Relaxed structures: amorphous Zr31Hf28Ta23Ti18 oxide

A learned potential made each cell by melting and quenching, and DFT then relaxed it at 0 K.

A cell of the glass, with its volume free (Hf9O70Ta8Ti6Zr10), relaxed in r2SCAN+rVV10:
103
Lattice="10.8226 0 0 0 10.8226 0 0 0 10.8226" pbc="T T T"
O 3.46 1.302 0.037
Ta 8.821 5.635 0.065
O 3.706 5.874 0.193
O 8.492 3.681 0.355
O 0.378 2.892 0.517
O 2.864 9.634 0.607
O 7.479 9.576 0.627
Ta 1.729 1.672 0.986
Hf 4.988 2.308 1.015
O 5.683 4.276 1.028
O 7.189 6.264 1.023
Ti 6.653 8.167 1.283
Hf 9.437 2.064 1.351
O 3.037 3.165 1.424
Ta 1.498 8.486 1.358
Hf 2.205 4.991 1.501
O 9.921 5.817 1.562
O 5.425 0.441 1.756
O 4.98 8.462 2.019
O 10.762 9.234 1.968
O 1.923 6.857 2.238
Ti 3.985 10.059 2.178
O 0.28 1.138 2.274
O 8.231 0.715 2.39
O 2.716 0.77 2.577
O 4.024 5.413 2.678
O 7.78 8.148 2.762
O 5.815 2.693 2.979
O 9.23 3.171 2.994
O 0.896 4.298 2.958
O 2.699 8.995 3.084
Zr 9.125 9.715 3.092
Hf 5.857 4.762 3.219
Ti 9.585 4.87 3.171
O 7.831 5.37 3.548
Hf 6.472 0.807 3.596
Zr 3.693 7.194 3.7
O 5.712 6.888 3.984
Hf 1.347 0.735 4.083
O 4.822 10.359 4.059
O 10.443 10.592 4.444
O 7.638 10.195 4.494
O 9.489 8.207 4.595
O 2.573 5.649 4.716
Zr 7.626 7.177 4.69
O 10.273 5.319 4.823
Ta 1.164 4.52 4.855
O 1.625 2.525 4.957
O 5.501 4.638 5.159
O 1.943 10.188 5.425
O 6.654 1.413 5.522
O 3.761 8.103 5.62
Ti 3.902 10.198 5.72
O 1.156 7.509 5.782
O 3.738 1.182 5.865
Zr 10.759 9.094 5.958
O 7.353 8.371 6.288
O 7.462 5.819 6.446
Zr 7.565 10.402 6.537
O 0.866 3.953 6.743
O 4.225 3.473 6.849
O 5.486 10.295 6.889
Hf 2.471 2.471 7.044
Ta 5.498 5.051 6.981
O 9.586 10.597 7.029
Zr 5.485 1.832 7.124
Ta 2.5 7.642 7.072
O 3.453 5.876 7.186
O 9.673 7.803 7.413
O 3.39 9.482 7.635
O 6.618 3.545 7.656
O 5.729 6.895 7.79
O 1.43 0.941 7.882
O 1.054 8.914 7.935
Zr 7.858 7.157 7.964
O 7.297 1.083 8.152
O 1.167 6.161 8.216
O 3.879 1.467 8.361
O 9.885 2.609 8.365
Ti 0.44 4.414 8.515
Hf 5.136 8.713 8.518
O 7.183 9.237 8.604
Zr 10.409 0.669 8.731
O 2.196 3.684 8.755
O 3.321 7.521 9.023
O 4.726 4.807 9.056
Ti 10.575 8.21 9.112
Zr 8.043 3.046 9.177
O 9.627 4.888 9.22
Ta 2.882 5.61 9.239
Zr 2.91 0.04 9.32
O 7.228 5.234 9.478
O 9.864 9.724 9.593
O 5.027 10.268 9.774
O 8.967 7.249 9.873
Hf 7.011 0.036 9.982
O 8.843 1.22 10.31
O 1.105 0.52 10.358
O 6.338 2.01 10.378
O 5.76 7.599 10.358
O 1.405 5.159 10.485
Ta 5.633 5.676 10.555
O 0.893 7.817 10.567

A cell of the glass, with its volume free (Hf9O70Ta8Ti6Zr10), relaxed in r2SCAN+rVV10:
103
Lattice="10.9 0 0 0 10.9 0 0 0 10.9" pbc="T T T"
Ti 9.741 4.852 0.08
O 2.267 7.387 0.06
Zr 10.48 10.315 0.277
Ta 3.229 5.788 0.477
O 7.042 7.078 0.639
O 2.922 1.382 0.792
O 0.347 3.797 0.765
O 6.483 9.471 0.79
O 8.431 2.322 0.993
O 5.863 3.466 0.952
O 1.656 9.98 1.041
O 3.013 3.852 1.222
O 5.166 0.695 1.417
Hf 6.688 5.305 1.491
Hf 8.32 8.437 1.511
O 8.806 10.477 1.564
O 8.901 5.368 1.739
O 10.345 8.4 1.763
O 0.046 0.858 1.969
Zr 4.395 2.474 2.002
O 4.655 5.838 2.056
O 1.991 5.897 2.072
Ti 1.748 0.551 2.279
Zr 9.009 1.339 2.645
Ta 6.031 10.164 2.584
Zr 1.337 4.043 2.805
Hf 0.667 7.382 2.889
O 2.68 7.902 3.113
O 7.078 8.659 3.135
O 2.46 2.189 3.189
O 10.431 3.067 3.349
O 7.096 0.591 3.419
O 7.01 5.153 3.509
O 0.12 5.573 3.569
O 4.496 9.89 3.596
Hf 9.094 4.781 3.706
Ti 3.685 6.25 3.655
O 1.677 10.618 3.849
O 5.011 2.338 3.9
O 8.207 2.757 4.057
O 3.087 4.564 4.065
O 8.744 6.775 4.319
O 9.8 0.497 4.478
O 0.284 8.535 4.472
O 5.176 6.634 4.567
Zr 2.852 9.175 4.653
Ta 7.058 6.606 5.078
Zr 6.699 1.84 5.202
Hf 3.357 2.682 5.166
Zr 10.102 2.421 5.426
O 1.183 3.278 5.398
O 2.864 7.132 5.477
Ta 10.689 10.053 5.591
O 9.395 4.478 5.686
O 3.147 0.902 5.988
O 6.814 8.244 5.99
O 6.52 0.067 6.124
O 5.27 2.814 6.315
O 4.119 9.123 6.394
O 1.549 9.597 6.37
O 8.195 2.37 6.589
O 7.322 5.491 6.579
O 0.106 0.856 6.689
O 9.375 9.54 6.722
O 3.043 3.589 6.964
Ti 1.302 4.047 7.155
Ta 6.009 9.494 7.159
O 10.387 3.263 7.339
Ta 3.499 7.121 7.281
Ta 8.532 4.168 7.528
O 1.609 5.852 7.543
Hf 2.957 10.555 7.465
O 4.41 5.558 7.661
Hf 4.797 3.659 8.062
O 10.019 7.543 8.212
O 5.089 7.931 8.237
O 4.852 10.739 8.269
O 6.767 3.746 8.541
O 2.452 8.155 8.492
Zr 10.531 1.576 8.614
O 1.359 2.818 8.621
Ti 9.108 9.023 8.689
O 7.171 9.096 8.682
O 9.549 5.045 8.886
Zr 0.694 6.908 9.171
O 9.674 10.734 9.194
O 8.9 2.609 9.261
O 2.514 10.875 9.381
O 3.922 2.546 9.546
O 0.545 8.97 9.865
O 6.323 1.301 9.959
O 2.294 4.925 9.977
Zr 4.476 0.574 10.247
Hf 5.828 8.125 10.198
O 0.439 1.297 10.436
Ta 7.37 2.781 10.399
Ti 2.321 9.179 10.413
Hf 1.915 2.853 10.537
O 4.789 6.376 10.46
O 8.951 8.754 10.506
O 4.232 9.332 10.575
O 7.749 4.673 10.703
O 10.655 6.327 10.866

A cell of the glass, with its volume free (Hf9O65Ta6Ti6Zr10), relaxed in r2SCAN+rVV10:
96
Lattice="10.7066 0 0 0 10.7066 0 0 0 10.7066" pbc="T T T"
Hf 3.208 1.9 0.164
Zr 4.313 5.457 0.163
Ti 7.685 8.4 0.227
O 4.062 0.045 0.401
O 0.479 0.207 0.504
O 1.429 2.706 0.85
O 8.929 1.379 0.931
O 4.105 3.531 0.865
O 6.977 6.776 1.068
O 5.937 9.098 1.107
Hf 0.546 4.534 1.183
O 9.742 5.906 1.228
O 3.981 7.169 1.221
O 6.232 1.124 1.253
O 8.922 8.751 1.452
O 7.547 3.546 1.827
O 2.358 5.222 1.836
Hf 0.049 1.541 1.904
O 0.997 7.767 2.086
O 5.258 5.297 2.289
O 3.641 1.645 2.44
Ta 7.667 1.681 2.403
Hf 9.815 7.383 2.634
Zr 4.746 10.653 2.602
Zr 5.844 7.465 2.673
O 10.598 3.587 2.773
Hf 3.804 3.826 2.857
Zr 2.559 7.158 2.992
O 4.182 8.663 3.006
O 0.955 0.399 3.208
O 9.238 0.892 3.303
Zr 6.92 4.66 3.444
O 8.031 6.376 3.5
O 6.468 0.419 3.593
O 2.208 3.061 3.757
O 0.244 6.115 3.956
O 7.617 2.724 4.143
O 6.863 8.534 4.219
O 10.099 8.615 4.274
O 5.162 3.642 4.407
O 3.015 5.339 4.351
O 3.66 10.612 4.421
Hf 2.202 1.214 4.493
O 5.55 6.366 4.494
Ti 10.075 10.407 4.599
Zr 1.051 4.401 4.679
O 2.096 8.003 4.792
O 7.296 4.819 5.515
Hf 6.659 10.112 5.515
Zr 7.403 6.986 5.63
Ti 0.267 7.254 5.65
O 8.61 10.461 5.631
O 0.926 10.575 5.577
O 0.905 2.552 5.779
Zr 4.661 5.159 5.9
Ta 7.157 2.864 5.998
O 4.653 9.022 6.141
Hf 2.639 9.428 6.11
O 9.305 6.939 6.192
O 6.295 1.224 6.307
O 1.001 5.62 6.333
O 2.879 0.94 6.574
O 8.799 2.769 6.835
O 3.067 3.877 6.917
O 0.934 8.418 6.971
O 6.917 8.633 6.974
O 5.942 6.399 7.068
O 5.76 3.681 7.197
O 3.47 6.463 7.157
Ta 2.02 2.39 7.409
Ta 5.126 8.043 7.727
Ti 2.173 5.436 7.967
O 0.582 3.714 8.131
O 3.071 8.935 8.142
Ta 9.554 3.142 8.647
O 8.052 4.42 8.74
O 10.041 1.348 8.912
Ta 1.258 8.376 8.943
Ti 6.228 3.377 8.972
O 1.051 6.532 9.02
O 2.249 1.702 9.126
O 5.469 9.502 9.078
O 7.414 2.009 9.212
O 10.374 9.272 9.275
O 4.918 2.133 9.542
O 2.99 4.812 9.48
O 4.708 7.111 9.472
O 8.33 7.174 9.738
Zr 6.179 0.512 10.027
O 7.908 10.124 10.086
Ti 9.753 0.055 10.163
O 6.108 4.721 10.228
O 9.842 3.917 10.426
O 2.161 8.701 10.546
Zr 8.151 5.41 10.59
Hf 4.129 8.734 10.595

A cell of the glass, with its volume free (Hf9O68Ta8Ti5Zr10), relaxed in r2SCAN+rVV10:
100
Lattice="11.0015 0 0 0 11.0015 0 0 0 11.0015" pbc="T T T"
O 5.78 6.581 0.006
O 5.126 0.436 0.192
O 4.235 8.861 0.383
Ta 9.745 4.376 0.618
O 7.615 4.839 0.568
Ta 4.043 6.794 0.597
Hf 1.956 3.589 0.667
Ta 8.941 9.51 0.844
O 1.971 10.073 0.767
Hf 0.728 0.614 1.038
O 7.305 8.459 0.99
O 6.379 2.539 1.096
O 9.37 6.309 1.114
O 3.22 5.114 1.339
O 0.405 4.97 1.508
O 3.573 2.686 1.608
O 10.003 10.821 1.861
O 0.951 2.329 2.058
Ti 7.071 3.967 2.051
Hf 5.008 1.237 2.156
O 9.071 3.52 2.223
O 3.553 7.5 2.322
O 0.908 8.335 2.402
Ti 2.65 9.067 2.379
O 9.371 8.528 2.502
O 5.647 5.106 2.604
Zr 10.52 6.77 2.697
O 3.849 10.711 2.711
Ti 3.902 4.119 2.926
O 1.22 0.007 2.979
O 6.674 0.506 3.042
Zr 10.747 9.727 3.641
O 4.98 2.693 3.663
O 9.296 5.792 3.87
O 2.492 3.41 3.989
O 7.381 3.911 3.952
Zr 1.337 1.732 4.083
O 2.58 9.077 4.238
Zr 9.363 3.906 4.397
O 5.421 9.615 4.565
O 4.12 4.94 4.723
O 10.718 7.968 4.7
Ti 3.785 10.295 4.7
Zr 6.085 5.288 4.76
O 9.1 10.33 4.842
Zr 7.001 10.824 4.819
O 10.503 2.183 4.881
O 3.101 1.149 5.017
O 0.257 4.741 5.131
O 0.735 0.018 5.456
Hf 4 2.938 5.576
O 8.037 1.44 5.69
O 6.564 6.837 5.84
O 5.521 1.116 6.037
O 5.858 3.808 6.116
Zr 9.887 0.636 6.257
O 8.506 4.054 6.35
Hf 10.41 8.059 6.628
O 3.576 10.032 6.605
O 1.94 3.172 6.742
Ta 0.704 4.727 6.893
O 8.492 8.247 6.932
O 6.415 9.801 6.94
Hf 6.951 2.428 7.039
O 1.435 8.347 6.97
O 10.248 6.106 7.335
O 2.081 5.832 7.43
Ta 6.703 7.908 7.443
O 10.533 10.001 7.389
Hf 1.617 10.352 7.373
Ti 5.036 10.892 7.556
O 4.193 2.842 7.684
O 4.792 7.49 7.745
O 0.794 1.313 8.118
O 8.983 1.401 8.093
O 10.541 3.67 8.1
Ta 8.738 4.855 8.108
Zr 2.909 7.519 8.218
O 3.228 0.628 8.411
Ta 2.579 2.475 8.502
O 7.5 6.238 8.463
O 6.203 1.2 8.572
O 7.483 3.516 8.736
O 2.233 9.364 9.083
O 4.9 9.911 9.108
Ta 10.318 1.894 9.346
O 7.005 8.382 9.394
O 2.58 3.864 9.739
O 9.396 5.306 9.882
O 2.914 6.816 10.136
Zr 7.059 1.736 10.335
Zr 3.254 10.624 10.314
O 10.533 0.358 10.369
O 2.138 1.466 10.606
O 8.87 2.549 10.639
Hf 7.859 6.797 10.622
O 9.492 8.37 10.556
O 0.128 3.244 10.653
Hf 6.04 9.509 10.746
O 7.696 10.85 10.941

A cell of the glass, with its volume free (Hf9O70Ta8Ti6Zr10), relaxed in r2SCAN+rVV10:
103
Lattice="10.9518 0 0 0 10.9518 0 0 0 10.9518" pbc="T T T"
O 5.35 3.389 0.062
Ta 4.972 9.72 0.205
Ta 0.04 9.684 0.265
O 10.201 5.447 0.365
O 2.456 2.661 0.477
O 4.982 0.554 0.604
Zr 2.969 7.163 0.599
O 4.188 5.422 0.701
O 0.784 0.556 0.803
O 7.425 4.375 1
O 0.978 8.287 1.114
Ta 8.657 5.993 1.307
O 3.625 8.957 1.389
O 6.374 9.477 1.438
O 7.446 1.858 1.595
Zr 3.775 3.549 1.556
O 6.699 6.556 1.737
O 10.264 10.049 2.14
O 10.262 2.797 2.151
O 8.992 7.65 2.256
Zr 5.945 0.542 2.585
O 2.912 6.779 2.559
Hf 10.924 0.977 2.658
O 2.122 4.234 2.704
O 4.791 2.294 2.819
O 9.024 4.918 2.829
O 0.258 6.399 2.853
Hf 7.121 8.166 2.926
Hf 8.375 2.937 3.244
Zr 0.139 4.517 3.249
Zr 10.875 8.328 3.23
O 4.188 10.696 3.154
O 4.548 4.703 3.352
Hf 3.469 8.57 3.433
O 1.452 1.401 3.811
O 5.334 7.885 3.799
O 1.653 9.51 3.783
O 7.054 10.091 3.758
O 9.259 1.151 3.862
Ti 2.988 5.387 3.981
O 6.814 1.697 4.266
O 7.042 4.272 4.299
Hf 2.833 0.23 4.614
Hf 5.255 3.225 4.622
O 9.538 9.444 4.63
O 9.923 3.535 4.729
O 7.58 7.278 4.804
O 3.025 7.029 4.991
O 1.185 5.011 5.073
Hf 8.197 0.057 5.151
O 0.164 7.56 5.208
O 3.978 9.484 5.203
O 3.909 1.815 5.469
Ti 7.277 5.659 5.544
O 3.711 4.463 5.644
Zr 5.525 8.389 5.826
O 5.664 6.26 6.246
Ti 10.402 8.978 6.258
Zr 1.626 6.724 6.401
O 6.652 10.016 6.414
Hf 10.81 3.821 6.494
O 2.328 0.079 6.582
O 10.034 10.877 6.64
O 5.988 3.689 6.664
O 1.391 2.624 6.812
O 8.492 4.937 6.751
O 7.688 1.282 6.892
O 9.144 8.237 7.151
O 1.208 8.568 7.239
Ta 3.072 1.887 7.28
Ti 4.46 4.853 7.277
O 4.201 8.798 7.466
O 0.58 5.372 7.613
O 9.606 2.679 7.672
O 3.401 6.396 7.742
O 4.801 0.882 7.786
Zr 7.647 3.329 7.777
Ta 6.461 0.112 8.076
Ti 9.38 0.741 8.137
O 6.556 7.788 8.125
O 3.674 3.456 8.172
Hf 2.453 9.797 8.233
O 8.264 10.258 8.599
Ta 4.818 7.504 8.771
O 2.446 0.924 8.918
O 5.357 5.564 9.034
O 9.994 6.818 9.097
Zr 8.454 8.089 9.08
O 7.168 1.609 9.299
O 5.851 9.844 9.462
O 10.366 0.824 9.595
O 0.364 3.604 9.637
O 7.382 4.088 9.599
Ta 0.236 5.502 9.636
O 1.058 9.682 9.646
O 3.492 8.772 9.812
Zr 1.155 1.86 10.196
O 1.828 6.261 10.164
O 7.716 6.573 10.454
O 9.353 9.014 10.649
O 5.169 7.413 10.719
Ti 6.98 2.693 10.887
Ta 6.063 5.48 10.893

A cell of the glass, with its volume free (Hf9O65Ta6Ti6Zr10), relaxed in r2SCAN+rVV10:
96
Lattice="10.3594 0 0 0 10.3594 0 0 0 10.3594" pbc="T T T"
O 4.742 5.851 0.334
O 7.248 2.136 0.383
Hf 5.624 7.904 0.501
O 2.045 5.834 0.564
Hf 5.824 0.763 0.733
O 1.976 3.227 0.676
O 9.411 5.757 0.74
O 1.258 8.705 0.699
O 9.673 3.043 0.825
O 3.716 8.372 1.006
O 7.065 6.432 1.114
Zr 9.721 9.083 1.413
O 4.24 3.76 1.549
O 1.439 0.914 1.616
Zr 0.656 4.65 1.569
O 4.021 0.798 1.699
O 6.212 9.327 1.881
Ta 5.546 5.131 2.02
Zr 2.575 9.613 2.147
O 7.223 4.284 2.266
Zr 2.862 2.304 2.478
Zr 8.33 2.391 2.459
O 8.663 0.112 2.586
Ta 8.538 6.079 2.561
O 5.188 6.946 2.604
O 8.532 7.938 2.627
O 6.526 1.308 2.822
O 0.248 6.389 2.94
O 9.482 4.267 3.026
O 0.605 9.198 3.168
O 1.671 3.87 3.271
Ti 7.022 9.92 3.42
O 10.106 1.821 3.45
O 2.948 8.321 3.676
O 2.57 0.696 3.919
O 5.306 4.836 3.981
O 4.931 9.784 4.23
O 3.894 2.679 4.315
O 7.892 5.993 4.379
Zr 1.239 7.477 4.355
Hf 4.699 7.641 4.408
Hf 10.161 0.111 4.612
O 3.106 6.095 4.612
O 6.739 8.252 4.595
O 8.076 2.893 4.701
Hf 0.128 3.459 4.672
O 8.179 0.248 5.1
Ti 3.59 4.418 5.106
Ta 4.09 0.847 5.182
O 9.525 8.138 5.343
Zr 6.914 4.457 5.377
O 5.79 1.638 5.712
O 1.277 9.291 5.677
O 0.256 1.728 5.861
Ti 7.899 7.507 5.881
O 1.879 3.899 6.016
O 9.76 4.677 6.06
Ti 7.481 1.601 6.223
O 1.187 6.779 6.259
O 4.862 4.441 6.399
O 4.849 7.214 6.476
O 3.038 1.33 6.76
O 7.076 5.952 6.754
O 4.49 9.882 6.798
O 7.115 8.955 7.045
O 7.372 3.351 7.107
Ta 0.521 8.411 7.281
Hf 1.408 2.305 7.414
Hf 0.665 5.277 7.497
Ti 5.422 8.482 7.582
O 9.891 9.968 7.599
O 8.956 7.479 7.809
O 7.68 1.12 8.049
Hf 5.431 5.401 8.146
O 2.037 9.052 8.3
Ti 3.473 0.135 8.369
O 10.048 2.388 8.54
O 1.859 4.002 8.595
O 9.393 4.907 8.699
O 3.487 6.015 8.666
O 0.832 6.948 8.721
Zr 8.262 9.544 8.738
O 1.98 1.171 9.004
Zr 8.134 2.996 9.007
O 4.652 3.721 9.035
O 6.413 7.16 8.967
O 4.283 8.619 9.067
O 4.6 0.937 9.425
O 7.049 4.778 9.389
Ta 8.332 6.289 9.485
Hf 2.503 7.606 9.776
O 6.517 9.619 9.875
Ta 3.28 4.461 10.033
O 8.734 8.099 10.225
O 9.442 0.193 10.319
Zr 0.516 1.612 10.345
